Relaxed structures: Fm-3m LiBr(100) on Pnma Sr2Sn(001)

6 cells of LiBr(100) on 2 of Sr2Sn(001), with [001] along [010]; the film is strained by +2.8% and −1.7% in the plane and −0.1% along its normal. The learned potential PET-MAD placed the film on the substrate, for up to three pairs of terminations. DFT then relaxed up to 6 Å on each side of the interface, with the rest of the substrate held and the rest of the film rigid, and the same atoms of each slab alone.

The interface (42 Br, 42 Li, 20 Sn and 40 Sr atoms), relaxed in r2SCAN+rVV10:
144
Lattice="5.3505 0 0 0 16.7763 0 0 0 56" pbc="T T F"
Sr 4.013 3.938 6.655
Sr 4.013 12.326 6.655
Sn 1.337 2.15 7.396
Sr 1.33 7.216 7.369
Sn 1.337 10.538 7.396
Sr 1.33 15.604 7.369
Sr 4.01 1.193 9.069
Sr 4.01 9.581 9.069
Sn 4.008 6.256 9.287
Sn 4.008 14.644 9.287
Sr 1.336 4.05 10.142
Sr 1.336 12.438 10.142
Sr 1.338 8.209 11.508
Sr 1.338 16.598 11.508
Sn 4.013 2.107 12.255
Sn 4.013 10.495 12.255
Sr 4.013 5.503 12.589
Sr 4.013 13.891 12.589
Sr 1.338 2.885 14.075
Sr 1.338 11.273 14.075
Sn 1.338 6.281 14.409
Sn 1.338 14.669 14.409
Sr 4.013 0.179 15.156
Sr 4.013 8.567 15.156
Sr 4.013 4.373 16.546
Sr 4.013 12.761 16.546
Sn 1.338 2.087 17.293
Sn 1.338 10.475 17.293
Sr 1.338 7.079 17.628
Sr 1.338 15.467 17.628
Sr 4.013 1.309 19.114
Sr 4.013 9.697 19.114
Sn 4.013 6.301 19.448
Sn 4.013 14.689 19.448
Sr 1.338 4.015 20.195
Sr 1.338 12.403 20.195
Sr 1.338 8.209 21.585
Sr 1.338 16.598 21.585
Sn 4.013 2.107 22.332
Sn 4.013 10.495 22.332
Sr 4.013 5.503 22.667
Sr 4.013 13.891 22.667
Sr 1.338 2.885 24.153
Sr 1.338 11.273 24.153
Sn 1.338 6.281 24.487
Sn 1.338 14.669 24.487
Sr 4.013 0.179 25.234
Sr 4.013 8.567 25.234
Sr 4.029 4.345 26.579
Sr 3.994 12.734 26.581
Sn 1.371 2.174 27.45
Sn 1.302 10.565 27.451
Sr 1.36 7.254 27.628
Sr 1.313 15.639 27.629
Sn 4.045 6.288 29.238
Sn 3.978 14.674 29.242
Sr 4.065 1.247 29.414
Sr 3.959 9.637 29.415
Sr 1.379 4.447 30.032
Sr 1.295 12.836 30.036
Li 4.47 6.421 31.875
Li 3.552 14.808 31.88
Br 0.028 2.618 32.324
Br 2.64 11.011 32.34
Br 2.81 0.179 32.978
Br 2.429 5.531 33.028
Br 5.214 8.565 32.976
Br 0.245 13.923 33.032
Li 2.441 8.38 33.095
Li 0.234 16.766 33.093
Li 2.861 2.885 33.23
Li 5.2 11.267 33.231
Br 0.061 0.11 35.701
Br 2.684 2.843 35.732
Li 2.607 5.665 35.701
Li 5.287 8.322 35.722
Br 2.616 8.495 35.7
Br 5.342 11.229 35.733
Li 0.067 14.054 35.703
Li 2.739 16.711 35.72
Br 5.285 5.632 35.788
Br 2.741 14.021 35.789
Li 0.013 2.978 35.893
Li 2.664 11.368 35.887
Br 2.675 0.06 38.466
Li 5.35 0.06 38.466
Li 2.675 2.856 38.466
Br 5.35 2.856 38.466
Br 2.675 5.652 38.466
Li 5.35 5.652 38.466
Li 2.675 8.448 38.466
Br 5.35 8.448 38.466
Br 2.675 11.244 38.466
Li 5.35 11.244 38.466
Li 2.675 14.04 38.466
Br 5.35 14.04 38.466
Li 2.675 0.06 41.186
Br 5.35 0.06 41.186
Br 2.675 2.856 41.186
Li 5.35 2.856 41.186
Li 2.675 5.652 41.186
Br 5.35 5.652 41.186
Br 2.675 8.448 41.186
Li 5.35 8.448 41.186
Li 2.675 11.244 41.186
Br 5.35 11.244 41.186
Br 2.675 14.04 41.186
Li 5.35 14.04 41.186
Br 2.675 0.06 43.906
Li 5.35 0.06 43.906
Li 2.675 2.856 43.906
Br 5.35 2.856 43.906
Br 2.675 5.652 43.906
Li 5.35 5.652 43.906
Li 2.675 8.448 43.906
Br 5.35 8.448 43.906
Br 2.675 11.244 43.906
Li 5.35 11.244 43.906
Li 2.675 14.04 43.906
Br 5.35 14.04 43.906
Br 5.347 0.057 46.58
Br 2.672 2.853 46.58
Br 5.347 5.649 46.58
Br 2.672 8.445 46.58
Br 5.347 11.241 46.58
Br 2.672 14.037 46.58
Li 2.679 0.069 46.666
Li 0.004 2.865 46.666
Li 2.679 5.661 46.666
Li 0.004 8.457 46.666
Li 2.679 11.253 46.666
Li 0.004 14.049 46.666
Li 0.002 0.064 49.136
Li 2.677 2.86 49.136
Li 0.002 5.656 49.136
Li 2.677 8.452 49.136
Li 0.002 11.248 49.136
Li 2.677 14.044 49.136
Br 2.677 0.058 49.367
Br 0.002 2.854 49.367
Br 2.677 5.65 49.367
Br 0.002 8.446 49.367
Br 2.677 11.242 49.367
Br 0.002 14.038 49.367

The strained slab of Fm-3m LiBr(100) alone (42 Br and 42 Li atoms), relaxed in r2SCAN+rVV10:
84
Lattice="5.3505 0 0 0 16.7763 0 0 0 30.24" pbc="T T F"
Br 2.679 0.067 6.944
Br 0.004 2.863 6.934
Br 2.678 5.664 6.942
Br 5.346 8.455 6.939
Br 2.672 11.255 6.937
Br 0 14.05 6.945
Li 5.349 0.121 7.178
Li 2.673 2.898 7.175
Li 0.012 5.725 7.173
Li 2.67 8.508 7.176
Li 5.345 11.294 7.177
Li 2.657 14.104 7.183
Li 2.675 0.077 9.638
Li 5.349 2.882 9.627
Li 2.676 5.673 9.628
Li 5.348 8.463 9.637
Li 2.673 11.27 9.631
Li 5.346 14.061 9.631
Br 0 0.072 9.729
Br 2.676 2.871 9.728
Br 0.001 5.667 9.732
Br 2.674 8.461 9.729
Br 5.349 11.259 9.73
Br 2.673 14.056 9.73
Br 2.674 0.077 12.405
Li 5.349 0.077 12.405
Li 2.674 2.873 12.405
Br 5.349 2.873 12.405
Br 2.674 5.669 12.405
Li 5.349 5.669 12.405
Li 2.674 8.465 12.405
Br 5.349 8.465 12.405
Br 2.674 11.261 12.405
Li 5.349 11.261 12.405
Li 2.674 14.057 12.405
Br 5.349 14.057 12.405
Li 2.674 0.077 15.124
Br 5.349 0.077 15.124
Br 2.674 2.873 15.124
Li 5.349 2.873 15.124
Li 2.674 5.669 15.124
Br 5.349 5.669 15.124
Br 2.674 8.465 15.124
Li 5.349 8.465 15.124
Li 2.674 11.261 15.124
Br 5.349 11.261 15.124
Br 2.674 14.057 15.124
Li 5.349 14.057 15.124
Br 2.674 0.077 17.844
Li 5.349 0.077 17.844
Li 2.674 2.873 17.844
Br 5.349 2.873 17.844
Br 2.674 5.669 17.844
Li 5.349 5.669 17.844
Li 2.674 8.465 17.844
Br 5.349 8.465 17.844
Br 2.674 11.261 17.844
Li 5.349 11.261 17.844
Li 2.674 14.057 17.844
Br 5.349 14.057 17.844
Br 5.346 0.074 20.519
Br 2.671 2.87 20.519
Br 5.346 5.666 20.519
Br 2.671 8.462 20.519
Br 5.346 11.258 20.519
Br 2.671 14.054 20.519
Li 2.678 0.087 20.605
Li 0.003 2.883 20.605
Li 2.678 5.679 20.605
Li 0.003 8.475 20.605
Li 2.678 11.271 20.605
Li 0.003 14.067 20.605
Li 0.001 0.082 23.075
Li 2.676 2.877 23.075
Li 0.001 5.674 23.075
Li 2.676 8.47 23.075
Li 0.001 11.266 23.075
Li 2.676 14.062 23.075
Br 2.676 0.075 23.306
Br 0.001 2.871 23.306
Br 2.676 5.667 23.306
Br 0.001 8.463 23.306
Br 2.676 11.259 23.306
Br 0.001 14.055 23.306
